Relaxed point defects in SiO2 (Pm-3m)

Each is one defect in a periodic cell, named by the atoms that it adds and removes. Nearby atoms may have rearranged, and its site needn't be the most stable one. Unless it was free, the lattice is the bulk crystal's, which may come from another functional.

F in place of one O atom (FO47Si24, charge +1), relaxed in r2SCAN:
72
Lattice="11.9094 0 0 0 11.9094 0 0 0 11.9094" pbc="T T T"
Si 9.725 7.506 0.025
O 3.52 8.39 0.025
Si 7.514 9.724 0.001
O 8.394 8.391 0.054
O 5.956 9.336 0.14
O 9.328 5.95 0.17
O 3.965 10.671 1.241
O 7.924 10.703 1.226
O 10.653 3.949 1.257
O 1.379 4.194 1.335
O 10.679 7.932 1.264
O 4.188 1.397 1.369
O 7.701 1.416 1.407
O 1.396 7.685 1.396
Si 4.414 0.009 2.148
Si 0.006 4.411 2.14
Si 7.488 0.017 2.179
Si 0.009 7.485 2.191
O 11.753 5.934 2.627
O 5.94 11.764 2.626
O 3.47 0.033 3.471
O 8.38 0.018 3.513
O 0.072 3.471 3.465
O 0.04 8.377 3.525
O 10.623 10.616 3.947
F 1.262 1.251 3.99
O 10.577 1.309 4.168
O 1.309 10.573 4.221
Si 11.803 2.264 4.441
Si 11.851 9.684 4.419
Si 9.692 11.853 4.402
Si 2.269 11.799 4.46
O 2.595 0.232 5.965
O 0.207 2.579 5.954
O 11.709 9.298 5.968
O 9.316 11.742 5.954
Si 2.179 0.013 7.54
Si 9.72 0.014 7.51
Si 11.903 2.197 7.536
Si 11.9 9.733 7.514
O 1.401 10.52 7.645
O 10.501 1.425 7.671
O 1.214 1.233 7.963
O 10.704 10.723 7.953
O 3.516 0.002 8.395
O 8.401 0.015 8.398
O 11.901 3.551 8.368
O -0.001 8.427 8.422
O 5.962 0.103 9.311
O 0.167 5.982 9.319
Si 0.017 4.429 9.716
Si -0.001 7.529 9.747
Si 4.412 11.899 9.728
Si 7.514 11.883 9.732
O 10.557 4.192 10.535
O 10.521 7.735 10.546
O 4.15 10.521 10.526
O 7.762 10.489 10.508
O 1.273 3.962 10.618
O 3.988 1.24 10.657
O 7.931 1.2 10.696
O 1.237 7.972 10.688
O 5.963 2.614 11.739
O 2.599 5.96 11.714
Si 4.417 2.199 11.885
Si 7.507 2.185 11.904
O 3.523 3.52 11.896
O 8.412 3.5 11.877
Si 2.201 4.41 11.862
Si 9.728 4.4 11.906
Si 2.191 7.507 11.907
Si 4.4 9.72 11.907

F in place of one O atom (FO47Si24, charge -1), loosely relaxed in r2SCAN:
72
Lattice="11.9094 0 0 0 11.9094 0 0 0 11.9094" pbc="T T T"
Si 7.499 2.174 0.004
Si 7.472 9.719 0.035
Si 4.348 9.81 0.046
Si 9.766 4.376 0.055
Si 2.187 7.503 0.077
Si 9.697 7.473 0.094
O 3.442 8.489 0.101
O 5.903 9.338 0.113
O 9.268 5.915 0.164
O 8.374 8.388 0.158
O 7.85 10.72 1.243
O 10.656 3.972 1.342
O 1.363 4.288 1.273
O 10.683 7.78 1.337
O 3.994 10.746 1.308
O 4.27 1.434 1.372
O 7.65 1.428 1.425
O 1.403 7.549 1.487
Si 7.459 0.036 2.231
Si 0.062 4.32 2.236
Si 4.371 0.088 2.283
Si 0.017 7.389 2.306
F 1.384 0.398 2.514
O 5.933 11.806 2.72
O 11.793 5.845 2.786
O 0.261 3.286 3.431
O 8.435 0.025 3.496
O 3.508 0.182 3.617
O 0.03 8.359 3.572
Si 1.917 0.249 4.147
O 10.708 1.237 4.101
O 10.524 10.495 4.14
O 1.263 10.62 4.29
Si 0.252 1.966 4.415
Si 9.753 11.89 4.413
Si 11.894 9.689 4.484
O 2.46 0.318 5.832
O 0.102 2.604 5.935
O 9.257 0.019 5.96
O 11.802 9.169 6.025
Si 2.175 0.101 7.38
Si 9.718 0.07 7.504
Si 0.001 2.234 7.497
Si 0.022 9.771 7.515
O 1.383 10.611 7.68
O 10.525 1.436 7.808
O 10.656 10.712 7.85
O 1.25 1.32 7.964
O 3.509 0.044 8.323
O 8.401 0.002 8.424
O 11.888 3.596 8.364
O 0.004 8.535 8.541
O 5.942 0.038 9.317
O 0.073 6.036 9.309
Si 4.359 0.008 9.681
Si 0.029 4.467 9.702
Si 7.496 11.844 9.741
Si 11.864 7.57 9.806
O 1.352 4.084 10.548
O 7.76 10.446 10.523
O 4.011 1.283 10.624
O 10.628 4.191 10.61
O 10.467 7.759 10.608
O 4.073 10.573 10.551
O 7.896 1.161 10.719
O 1.181 7.925 10.795
O 5.978 2.676 11.703
O 2.732 6.002 11.73
Si 2.239 4.464 11.845
Si 4.435 2.209 11.882
O 8.466 3.448 11.884
O 3.534 3.533 11.891

F in place of one O atom (FO47Si24, atomic moments summing to 0.5 μB), loosely relaxed in r2SCAN:
72
Lattice="11.9094 0 0 0 11.9094 0 0 0 11.9094" pbc="T T T"
Si 7.512 2.181 0.006
Si 2.176 4.386 0.042
Si 9.713 4.418 0.015
Si 4.39 2.145 0.071
O 3.49 3.47 0.056
O 9.313 5.973 0.185
O 5.98 9.323 0.195
O 10.659 3.97 1.248
O 10.694 8.009 1.17
O 3.943 10.661 1.196
O 8.057 10.663 1.168
O 7.793 1.373 1.38
O 1.374 4.212 1.433
O 1.409 7.74 1.377
O 4.179 1.361 1.474
Si 11.906 7.558 2.142
Si 7.58 11.867 2.134
Si 11.881 4.444 2.201
Si 4.452 11.839 2.18
O 11.706 6.013 2.546
O 6.021 11.67 2.477
O 11.902 8.448 3.47
O 8.404 11.831 3.502
O 11.886 3.604 3.561
O 3.688 11.724 3.585
F 1.498 1.129 3.813
O 10.747 10.754 3.98
O 10.44 1.452 4.127
O 1.452 10.485 4.242
Si 9.731 0.027 4.393
Si 0.023 9.746 4.403
Si 2.324 11.826 4.41
Si 11.005 2.866 4.699
O 11.729 9.287 5.937
O 9.32 11.788 5.947
O 2.64 0.192 5.96
O 0.066 2.602 5.984
Si 2.175 0.018 7.499
Si 11.882 2.178 7.541
Si 11.893 9.717 7.484
Si 9.708 11.896 7.51
O 1.361 10.543 7.668
O 10.509 1.363 7.785
O 1.234 1.254 7.925
O 10.638 10.639 7.93
O 3.47 0.005 8.437
O 11.899 3.493 8.446
O 0.03 8.398 8.387
O 8.362 11.905 8.372
O 5.924 0.204 9.283
O 0.208 5.942 9.294
Si 7.472 0.021 9.701
Si 0.032 7.492 9.706
Si 4.392 11.901 9.743
Si 0.007 4.407 9.754
O 10.513 4.232 10.533
O 10.534 7.679 10.476
O 4.235 10.474 10.488
O 7.665 10.527 10.478
O 7.923 1.248 10.656
O 1.22 3.954 10.72
O 1.258 7.931 10.665
O 3.96 1.178 10.754
O 5.944 2.558 11.815
O 2.605 5.932 11.764
O 8.403 8.39 11.815
O 8.381 3.527 11.9
Si 2.206 7.491 11.901
Si 9.738 7.514 11.872
O 3.551 8.36 11.886
Si 4.424 9.7 11.895
Si 7.527 9.724 11.872

Sb in place of one Si atom (O48SbSi23, charge +1), loosely relaxed in r2SCAN:
72
Lattice="11.9094 0 0 0 11.9094 0 0 0 11.9094" pbc="T T T"
Si 4.374 2.153 0.039
Si 7.54 2.151 0.038
O 5.955 9.39 0.004
O 5.957 2.453 0.087
O 3.571 3.544 0.063
O 8.345 3.541 0.059
Si 2.217 4.394 0.067
Si 9.698 4.392 0.072
O 2.522 5.971 0.113
O 9.392 5.969 0.115
O 1.338 8.064 1.244
O 10.573 8.064 1.243
O 3.952 1.281 1.344
O 7.962 1.28 1.342
O 3.958 10.538 1.286
O 7.954 10.537 1.283
O 1.335 3.996 1.382
O 10.571 3.994 1.392
Si 0.001 4.525 2.107
Si 0.001 7.686 2.059
Si 4.379 11.844 2.13
Si 7.536 11.842 2.129
O 0.001 6.096 2.317
O 5.958 11.855 2.4
O 0 8.42 3.48
O 0.007 3.919 3.637
O 3.654 11.78 3.571
O 8.264 11.778 3.569
O 1.555 1.332 3.842
O 10.358 1.337 3.838
O 1.315 10.617 4.04
O 10.608 10.626 4.042
Sb 0.003 2.224 4.36
Si 0.004 9.729 4.384
Si 2.293 11.839 4.382
Si 9.624 11.843 4.381
O 0.002 9.315 5.93
O 2.528 0.062 5.957
O 9.391 0.069 5.957
O 11.907 2.662 6.146
Si 0.001 9.685 7.5
Si 2.196 11.872 7.541
Si 9.716 11.873 7.542
Si 0 2.124 7.706
O 1.331 10.546 7.838
O 10.579 10.545 7.836
O 1.328 1.266 7.943
O 10.585 1.264 7.952
O 0 8.331 8.341
O 3.561 11.901 8.358
O 8.349 11.898 8.355
O 0.001 3.467 8.528
O 0.001 5.916 9.342
O 5.955 0.038 9.358
Si 4.392 0.015 9.733
Si 7.519 0.012 9.731
Si 0 7.485 9.701
Si 0.004 4.389 9.83
O 1.334 7.835 10.542
O 10.574 7.832 10.541
O 4.011 1.328 10.603
O 7.901 1.325 10.601
O 4.028 10.589 10.561
O 7.882 10.585 10.558
O 1.336 4.044 10.672
O 10.59 4.044 10.684
O 3.582 8.329 11.815
O 8.326 8.326 11.816
Si 2.194 7.546 11.878
Si 9.717 7.544 11.878
Si 4.383 9.711 11.868
Si 7.528 9.709 11.867

Sb in place of one Si atom (O48SbSi23, charge -1), loosely relaxed in r2SCAN:
72
Lattice="11.9094 0 0 0 11.9094 0 0 0 11.9094" pbc="T T T"
Si 4.454 9.684 0.026
Si 7.467 9.693 0.028
Si 4.379 2.181 0.128
Si 7.532 2.187 0.126
Si 2.191 4.464 0.107
Si 9.71 4.477 0.101
O 3.505 3.533 0.192
O 8.403 3.539 0.199
O 5.955 2.546 0.281
O 5.962 9.143 0.278
O 1.298 8.102 0.975
O 10.572 8.074 1.018
O 3.922 1.179 1.315
O 7.992 1.176 1.304
O 3.869 10.419 1.346
O 1.3 4.293 1.437
O 10.59 4.346 1.442
O 8.05 10.416 1.354
Si 11.907 7.877 1.917
Si 4.355 11.756 2.141
Si 7.562 11.758 2.14
O 5.958 11.73 2.206
Si 0 4.767 2.307
O 0.024 6.375 2.476
O 0.004 8.912 3.132
O 3.76 11.731 3.618
O 8.154 11.743 3.617
O 11.904 4.122 3.759
Sb 0.009 2.157 4.118
O 1.313 10.965 4.085
O 10.593 10.956 4.097
Si 0.003 10.054 4.268
Si 2.486 0.09 4.586
Si 9.429 0.094 4.585
O 2.016 1.599 4.577
O 9.913 1.599 4.563
O 0.01 9.362 5.742
O 0 2.721 6.025
O 2.915 11.519 6.087
O 8.989 11.543 6.089
Si 0.005 2.017 7.448
Si -0.001 9.555 7.352
Si 2.229 11.678 7.536
Si 9.682 11.679 7.536
O 1.316 1.083 7.661
O 10.61 1.072 7.665
O 1.319 10.363 7.834
O 10.578 10.353 7.819
O -0.001 8.104 8.065
O 3.395 11.766 8.632
O 8.521 11.77 8.637
O 0 3.102 8.65
O 5.957 0.286 9.121
O 11.905 5.694 9.122
Si 0.011 7.277 9.443
Si 4.478 0.118 9.763
Si 7.437 0.132 9.765
Si 0 4.213 9.786
O 1.346 7.644 10.286
O 10.613 7.661 10.322
O 4.123 1.456 10.609
O 7.788 1.479 10.598
O 1.325 4.06 10.71
O 10.59 4.054 10.719
O 4.492 10.753 10.741
O 7.421 10.78 10.76
O 3.515 8.448 11.534
O 8.41 8.469 11.511
Si 2.194 7.546 11.658
Si 9.716 7.549 11.661
O 2.651 6.015 11.901
O 9.232 6.019 11.857

Sb in place of one Si atom (O48SbSi23, atomic moments summing to 0.7 μB), loosely relaxed in r2SCAN:
72
Lattice="11.9094 0 0 0 11.9094 0 0 0 11.9094" pbc="T T T"
O 9.278 6.011 0.045
Si 4.446 9.692 0.017
Si 7.468 9.692 0.017
Si 4.374 2.179 0.113
Si 7.541 2.178 0.115
Si 2.218 4.457 0.106
Si 9.698 4.454 0.105
O 2.638 6.014 0.052
O 5.957 2.499 0.219
O 8.374 3.549 0.159
O 3.542 3.552 0.16
O 5.957 9.172 0.294
O 1.319 8.091 1.049
O 10.589 8.088 1.054
O 3.918 1.232 1.348
O 7.997 1.232 1.35
O 3.863 10.479 1.309
O 8.051 10.479 1.308
O 1.327 4.197 1.433
O 10.585 4.198 1.436
Si 0.001 7.817 1.941
Si 4.357 11.79 2.127
Si 7.557 11.789 2.127
Si 0.002 4.684 2.228
O 5.957 11.761 2.224
O 0.003 6.278 2.416
O 0.001 8.759 3.231
O 3.733 11.758 3.599
O 8.178 11.756 3.601
O 0.002 4.032 3.707
O 1.296 10.89 4.05
O 10.613 10.887 4.054
Sb 0.002 2.193 4.306
Si 0.001 9.958 4.29
Si 2.444 0.013 4.54
Si 9.468 0.016 4.538
O 1.893 1.543 4.463
O 10.02 1.545 4.451
O 0.002 9.358 5.79
O 11.906 2.803 6.117
O 2.871 11.566 6.056
O 9.041 11.583 6.057
Si -0.001 9.567 7.397
Si 0.003 2.027 7.532
Si 2.229 11.693 7.534
Si 9.684 11.693 7.536
O 1.32 1.106 7.638
O 10.602 1.099 7.651
O 1.322 10.388 7.842
O 10.579 10.38 7.838
O 0.001 8.137 8.129
O 3.416 11.796 8.589
O 8.493 11.798 8.586
O 0.004 3.103 8.709
O 0.001 5.712 9.128
O 5.956 0.333 9.151
Si 0.003 7.286 9.493
Si 4.469 0.114 9.759
Si 7.442 0.113 9.759
Si 0.004 4.246 9.814
O 1.327 7.643 10.352
O 10.591 7.647 10.355
O 4.052 1.41 10.634
O 7.86 1.406 10.636
O 1.334 4.082 10.718
O 10.585 4.077 10.72
O 4.491 10.712 10.686
O 7.423 10.708 10.683
O 3.51 8.446 11.567
O 8.403 8.444 11.568
Si 2.194 7.548 11.711
Si 9.72 7.547 11.711

P in place of one Si atom (O48PSi23, charge +1), relaxed in r2SCAN:
72
Lattice="11.9094 0 0 0 11.9094 0 0 0 11.9094" pbc="T T T"
O 2.556 5.939 0.006
O 9.361 5.939 0.008
Si 2.184 7.506 0.027
Si 9.729 7.507 0.029
O 3.525 8.376 0.04
O 8.387 8.375 0.04
O 5.956 9.341 0.007
Si 4.391 9.722 0.011
Si 7.522 9.721 0.01
O 4.057 1.335 1.301
O 7.857 1.335 1.299
O 1.322 4.003 1.324
O 10.585 3.999 1.33
O 4.047 10.596 1.334
O 7.866 10.596 1.333
O 1.322 7.797 1.368
O 10.589 7.802 1.37
Si 4.402 0.021 2.166
Si 7.512 0.021 2.165
Si 0 4.359 2.162
Si 0.001 7.461 2.227
O 5.957 0.016 2.599
O 0 5.886 2.658
O 3.489 0.079 3.493
O 8.426 0.08 3.492
O 0.003 3.409 3.536
O 0.001 8.347 3.566
O 1.301 10.607 4.024
O 10.611 10.607 4.025
O 1.255 1.344 4.078
O 10.66 1.343 4.076
P 0.003 2.158 4.394
Si 0.002 9.706 4.399
Si 2.192 11.886 4.391
Si 9.722 11.887 4.391
O 2.574 0.015 5.938
O 9.34 0.019 5.938
O 0 2.596 5.859
O 0.002 9.358 5.965
Si 2.197 0.01 7.512
Si 9.716 0.011 7.512
Si 0.001 2.207 7.502
Si 0.001 9.739 7.534
O 1.33 1.359 7.782
O 10.582 1.359 7.786
O 1.318 10.619 7.861
O 10.594 10.618 7.861
O 0.001 3.571 8.321
O 3.533 0.01 8.372
O 8.379 0.009 8.372
O 0.001 8.407 8.41
O 0.001 5.972 9.346
O 5.956 11.895 9.342
Si 0.003 4.406 9.709
Si 4.393 11.899 9.729
Si 7.52 11.899 9.729
Si 0.002 7.536 9.755
O 4.035 1.321 10.573
O 7.878 1.321 10.57
O 1.316 4.026 10.574
O 10.605 4.025 10.58
O 1.319 7.878 10.624
O 10.595 7.878 10.625
O 4.031 10.585 10.598
O 7.882 10.583 10.597
Si 4.399 2.191 11.882
Si 7.514 2.191 11.88
O 5.957 2.586 11.874
O 3.531 3.531 11.893
O 8.383 3.531 11.891
Si 2.183 4.378 11.894
Si 9.731 4.377 11.896

P in place of one Si atom (O48PSi23, charge -1), loosely relaxed in r2SCAN:
72
Lattice="11.9094 0 0 0 11.9094 0 0 0 11.9094" pbc="T T T"
Si 7.537 2.22 0.025
O 2.625 6.005 0.018
Si 9.75 7.527 0.031
O 8.411 8.419 0.026
O 8.512 3.482 0.14
Si 7.489 9.733 0.112
Si 9.83 4.398 0.179
O 9.377 5.959 0.191
O 1.315 4.015 1.168
O 1.388 8.048 1.209
O 7.713 1.229 1.284
O 4.221 1.344 1.257
O 10.674 7.997 1.271
O 4.142 10.622 1.305
O 10.651 4.037 1.521
O 7.74 10.507 1.511
Si 0.107 7.619 2.099
Si 4.405 0.042 2.208
Si 0.16 4.438 2.23
Si 7.499 11.904 2.312
O 0.17 6.046 2.351
O 5.932 0.014 2.788
O 3.335 0.1 3.395
O 8.55 0.131 3.521
O 0.159 8.369 3.502
O 0.437 3.81 3.667
O 1.093 10.753 3.915
O 1.242 1.543 4.052
O 10.298 10.163 4.057
Si 1.991 0.135 4.314
P 11.702 2.316 4.268
Si 11.833 9.715 4.354
Si 9.699 11.596 4.61
O 10.99 0.515 4.995
O 11.899 2.781 5.846
O 2.503 0.003 5.857
O 0.098 9.321 5.915
O 8.895 11.462 6.036
Si 11.743 2.168 7.339
Si 2.131 0.01 7.431
Si 9.64 11.826 7.43
Si 0.063 9.732 7.47
O 10.351 1.368 7.567
O 1.104 1.222 7.719
O 10.711 10.671 7.812
O 1.432 10.515 7.85
O 3.478 0.145 8.334
O 11.87 8.386 8.345
O 11.754 3.379 8.426
O 8.475 11.792 8.531
O 11.81 5.899 9.156
O 5.983 0.033 9.261
Si 4.413 0.098 9.646
Si 11.85 7.442 9.635
Si 11.9 4.366 9.677
Si 7.52 0.041 9.779
O 1.419 4.168 10.429
O 4.151 1.43 10.523
O 1.278 7.73 10.498
O 10.542 7.748 10.543
O 7.844 1.422 10.561
O 4.093 10.713 10.564
O 10.722 4.124 10.764
O 7.8 10.728 10.795
O 3.503 8.477 11.72
Si 2.214 4.441 11.819
Si 2.197 7.558 11.814
Si 4.48 2.267 11.867
O 6.017 2.764 11.873
O 3.561 3.574 11.863
O 5.945 9.281 11.879
Si 4.413 9.788 11.853

P in place of one Si atom (O48PSi23, atomic moments summing to 0.6 μB), loosely relaxed in r2SCAN:
72
Lattice="11.9094 0 0 0 11.9094 0 0 0 11.9094" pbc="T T T"
O 2.604 5.979 0.039
Si 9.742 7.52 0.036
O 8.414 8.418 0.008
O 8.467 3.498 0.087
Si 9.789 4.392 0.142
O 9.364 5.952 0.146
Si 7.505 9.737 0.076
O 7.711 1.238 1.218
O 1.279 4.01 1.203
O 1.346 7.963 1.237
O 4.215 1.342 1.272
O 10.627 7.936 1.324
O 4.143 10.612 1.317
O 10.591 4.019 1.505
O 7.764 10.518 1.473
Si 0.067 7.569 2.137
Si 4.426 0.034 2.196
Si 7.492 0.01 2.239
Si 0.087 4.414 2.215
O 0.11 5.999 2.474
O 5.952 0.015 2.762
O 3.391 0.091 3.42
O 8.54 0.197 3.448
O 0.131 8.373 3.515
O 0.305 3.682 3.642
O 10.397 10.326 4.043
O 1.122 10.763 3.968
O 1.293 1.51 4.082
Si 2.082 0.095 4.344
P 11.816 2.242 4.366
Si 11.864 9.712 4.369
Si 9.69 11.711 4.5
O 10.917 0.847 4.712
O 0.002 2.774 5.867
O 0.065 9.334 5.931
O 2.55 11.908 5.886
O 9.029 11.574 5.974
Si 11.785 2.178 7.395
Si 9.652 11.837 7.448
O 10.401 1.362 7.532
Si 0.053 9.722 7.495
Si 2.157 11.906 7.456
O 1.151 1.24 7.719
O 10.698 10.668 7.827
O 1.412 10.526 7.852
O 3.485 0.113 8.354
O 11.779 3.408 8.427
O 11.871 8.382 8.364
O 8.431 11.818 8.468
O 11.834 5.908 9.203
O 5.962 0.007 9.292
Si 4.394 0.064 9.68
Si 11.907 4.373 9.705
Si 11.878 7.455 9.669
Si 7.51 0.037 9.757
O 4.1 1.395 10.545
O 7.843 1.431 10.505
O 1.407 4.137 10.467
O 1.317 7.75 10.509
O 10.581 7.767 10.585
O 4.051 10.674 10.579
O 10.708 4.088 10.753
O 7.846 10.724 10.755
O 5.986 2.749 11.831
Si 2.198 7.536 11.846
O 3.513 8.443 11.803
Si 7.51 2.228 11.871
Si 4.454 2.25 11.868
O 3.536 3.553 11.903
Si 2.199 4.42 11.852
O 5.956 9.305 11.864
Si 4.41 9.766 11.87

Te in place of one Si atom (O48Si23Te, charge +2), loosely relaxed in r2SCAN:
72
Lattice="11.9094 0 0 0 11.9094 0 0 0 11.9094" pbc="T T T"
Si 4.376 2.159 0.011
Si 7.536 2.159 0.009
O 3.576 3.549 0.037
O 8.337 3.549 0.033
Si 2.223 4.387 0.04
Si 9.69 4.387 0.044
O 5.956 9.396 0.002
O 5.956 2.45 0.055
O 2.505 5.962 0.094
O 9.41 5.962 0.096
O 3.954 1.3 1.326
O 7.96 1.301 1.324
O 1.336 8.004 1.279
O 10.575 8.008 1.281
O 3.97 10.55 1.292
O 7.943 10.551 1.291
O 1.339 3.977 1.367
O 10.566 3.976 1.376
Si 0 4.505 2.059
Si 0.001 7.642 2.094
Si 4.388 11.868 2.107
Si 7.528 11.87 2.107
O -0.001 6.047 2.4
O 5.958 11.887 2.421
O 0.003 8.39 3.511
O 3.63 11.841 3.546
O 8.29 11.844 3.543
O 0.003 3.826 3.624
O 1.531 1.356 3.877
O 10.388 1.355 3.877
O 1.296 10.626 4.018
O 10.621 10.626 4.019
Te 0.005 2.21 4.392
Si 0.004 9.707 4.39
Si 2.311 11.788 4.397
Si 9.607 11.788 4.397
O 0.004 9.349 5.944
O 2.521 0.041 5.957
O 9.393 0.041 5.957
O 0 2.739 6.107
Si 0.002 9.69 7.523
Si 2.204 11.867 7.552
Si 9.708 11.866 7.552
Si 0.001 2.134 7.726
O 1.333 1.289 7.879
O 10.578 1.289 7.881
O 1.326 10.561 7.86
O 10.586 10.56 7.86
O 0 8.335 8.351
O 3.565 11.906 8.357
O 8.347 11.904 8.356
O -0.001 3.501 8.491
O 5.955 0.022 9.371
O 0 5.934 9.364
Si 4.392 0.004 9.739
Si 7.518 0.003 9.738
Si 0.001 7.506 9.724
Si 0.003 4.404 9.825
O 3.998 1.324 10.589
O 7.913 1.323 10.587
O 1.331 7.861 10.564
O 10.58 7.861 10.566
O 4.014 10.583 10.567
O 7.897 10.581 10.566
O 1.329 4.023 10.656
O 10.594 4.023 10.668
Si 2.194 7.541 11.891
Si 9.718 7.542 11.893
O 3.578 8.33 11.853
O 8.333 8.329 11.854
Si 4.383 9.709 11.874
Si 7.528 9.708 11.874

Te in place of one Si atom (O48Si23Te), loosely relaxed in r2SCAN:
72
Lattice="11.9094 0 0 0 11.9094 0 0 0 11.9094" pbc="T T T"
Si 2.178 4.411 0.031
Si 9.72 4.428 0.033
Si 4.447 9.682 0.021
Si 7.487 9.702 0.04
Si 4.384 2.181 0.145
O 3.514 3.53 0.112
O 8.384 3.546 0.123
Si 7.516 2.196 0.165
O 5.947 2.566 0.289
O 5.968 9.222 0.328
O 1.346 8.029 1.12
O 10.614 7.98 1.099
O 3.848 10.519 1.276
O 8.067 10.546 1.299
O 3.915 1.273 1.403
O 7.976 1.301 1.436
O 1.296 4.178 1.371
O 10.585 4.227 1.389
Si 0.021 7.766 2.008
Si 4.347 11.801 2.136
Si -0.001 4.654 2.217
O 5.947 11.754 2.233
Si 7.547 11.822 2.159
O 0.031 6.233 2.517
O -0.001 8.761 3.264
O 3.727 11.727 3.609
O 8.144 11.756 3.643
O 11.904 3.926 3.673
Te 11.903 2.055 4.099
O 1.266 10.933 4.07
O 10.58 10.891 4.074
Si 11.893 9.979 4.309
O 9.987 1.538 4.536
O 1.925 1.558 4.492
Si 2.452 0.032 4.556
Si 9.432 0.022 4.582
O 0.001 9.401 5.819
O 0.005 2.692 5.898
O 2.874 11.559 6.068
O 9.017 11.553 6.096
Si 0.02 2.065 7.402
Si 11.907 9.613 7.425
Si 2.233 11.748 7.537
O 10.647 1.112 7.589
O 1.356 1.191 7.603
Si 9.692 11.722 7.552
O 10.567 10.402 7.883
O 1.295 10.473 7.873
O 0.025 8.173 8.145
O 11.896 3.26 8.471
O 3.414 11.864 8.595
O 8.539 11.908 8.629
O 5.97 0.245 9.151
O -0.001 5.777 9.22
Si 0.006 7.363 9.533
Si 11.907 4.246 9.736
Si 4.484 0.067 9.765
Si 7.45 0.084 9.782
O 1.32 7.749 10.398
O 10.588 7.761 10.371
O 1.322 3.981 10.633
O 4.433 10.616 10.621
O 7.502 10.633 10.638
O 4.141 1.345 10.694
O 7.774 1.358 10.719
O 10.596 3.981 10.654
Si 2.194 7.534 11.739
Si 9.735 7.537 11.725
O 3.549 8.383 11.659
O 8.403 8.417 11.689
O 9.317 5.982 11.823
O 2.574 5.971 11.863

Te in place of one Si atom (O48Si23Te, charge -1, atomic moments summing to 0.6 μB), loosely relaxed in r2SCAN:
72
Lattice="11.9094 0 0 0 11.9094 0 0 0 11.9094" pbc="T T T"
Si 7.486 9.688 0
O 3.507 3.515 0.144
Si 2.172 4.412 0.079
Si 9.727 4.428 0.083
Si 4.379 2.169 0.162
Si 7.523 2.182 0.175
O 8.391 3.532 0.156
O 5.949 2.556 0.294
O 5.966 9.192 0.275
O 1.337 8.01 1.109
O 10.608 7.972 1.09
O 3.842 10.493 1.246
O 8.072 10.513 1.261
O 3.919 1.235 1.401
O 7.98 1.257 1.422
O 1.294 4.207 1.407
O 10.584 4.254 1.428
Si 0.014 7.757 2.017
Si 4.351 11.76 2.127
Si 7.551 11.776 2.141
O 5.952 11.714 2.164
Si 11.907 4.627 2.311
O 0.023 6.24 2.546
O 11.901 8.792 3.243
O 3.788 11.635 3.61
O 8.105 11.657 3.628
O 11.907 3.906 3.725
O 1.314 10.925 4.032
O 10.575 10.92 4.048
Te 11.906 1.897 4.22
Si 11.903 10.028 4.282
O 2.092 1.594 4.372
O 9.814 1.595 4.402
Si 2.491 0.054 4.525
Si 9.406 0.057 4.545
O 0.003 9.43 5.797
O 0.001 2.845 5.974
O 2.873 11.571 6.058
O 9.021 11.569 6.076
Si 0.016 2.103 7.398
Si 11.907 9.631 7.403
Si 9.702 11.747 7.526
Si 2.219 11.772 7.518
O 10.641 1.137 7.602
O 1.351 1.21 7.621
O 10.567 10.416 7.865
O 1.297 10.481 7.864
O 0.021 8.191 8.14
O 11.895 3.225 8.556
O 3.408 11.875 8.584
O 8.535 11.907 8.608
O 5.965 0.271 9.135
O 11.908 5.77 9.215
Si 0.007 7.357 9.518
Si 4.477 0.081 9.752
Si 7.45 0.095 9.762
Si 11.907 4.245 9.774
O 1.323 7.731 10.385
O 10.588 7.744 10.361
O 4.444 10.62 10.6
O 7.483 10.633 10.607
O 4.142 1.351 10.694
O 7.77 1.364 10.71
O 1.326 4.004 10.67
O 10.594 4.002 10.693
O 3.538 8.379 11.621
O 8.402 8.407 11.632
Si 2.189 7.52 11.736
Si 9.735 7.524 11.718
O 9.291 5.978 11.832
O 2.604 5.967 11.873
Si 4.442 9.671 11.9

Te in place of one Si atom (O48Si23Te, charge +1, atomic moments summing to 0.8 μB), loosely relaxed in r2SCAN:
72
Lattice="11.9094 0 0 0 11.9094 0 0 0 11.9094" pbc="T T T"
Si 2.2 4.412 0.044
Si 4.451 9.678 0.02
Si 7.489 9.706 0.039
Si 4.376 2.175 0.118
Si 7.515 2.203 0.135
O 3.531 3.536 0.113
O 8.353 3.57 0.135
Si 9.692 4.436 0.053
O 5.942 2.529 0.269
O 5.973 9.219 0.318
O 1.348 8.011 1.122
O 10.613 7.991 1.115
O 3.858 10.506 1.288
O 8.056 10.541 1.312
O 3.888 1.26 1.368
O 7.991 1.294 1.393
O 1.312 4.143 1.387
O 10.568 4.183 1.408
Si 0.025 7.744 1.999
Si 4.346 11.808 2.11
Si 7.54 11.836 2.129
Si 11.907 4.638 2.168
O 5.943 11.796 2.237
O 0.025 6.2 2.507
O 0.017 8.705 3.28
O 3.697 11.762 3.581
O 8.164 11.814 3.612
O 11.907 3.883 3.651
O 10.576 10.833 4.041
O 1.221 10.935 4.044
Te 0.013 2.14 4.302
Si 11.889 9.921 4.306
O 10.088 1.511 4.438
O 1.865 1.556 4.435
Si 2.429 11.885 4.525
Si 9.45 11.867 4.537
O 0.006 9.384 5.82
O 0.007 2.801 6.014
O 2.839 11.598 6.043
O 9.041 11.613 6.063
Si 11.904 9.598 7.426
Si 0.023 2.061 7.503
Si 2.232 11.74 7.541
Si 9.691 11.72 7.545
O 10.649 1.112 7.561
O 1.365 1.196 7.593
O 10.563 10.4 7.852
O 1.287 10.474 7.858
O 0.023 8.173 8.157
O 11.889 3.237 8.559
O 3.426 11.842 8.572
O 8.532 11.9 8.605
O 5.971 0.26 9.147
O 11.906 5.775 9.233
Si 0.011 7.361 9.547
Si 4.484 0.071 9.757
Si 7.454 0.1 9.774
Si 11.9 4.264 9.792
O 1.333 7.74 10.397
O 10.598 7.758 10.388
O 4.44 10.637 10.637
O 4.114 1.36 10.658
O 7.802 1.39 10.68
O 1.319 3.99 10.668
O 10.584 3.995 10.69
O 7.503 10.669 10.659
Si 2.204 7.532 11.74
Si 9.737 7.549 11.737
O 3.551 8.385 11.653
O 8.411 8.432 11.679
O 2.578 5.971 11.892
O 9.325 5.995 11.869
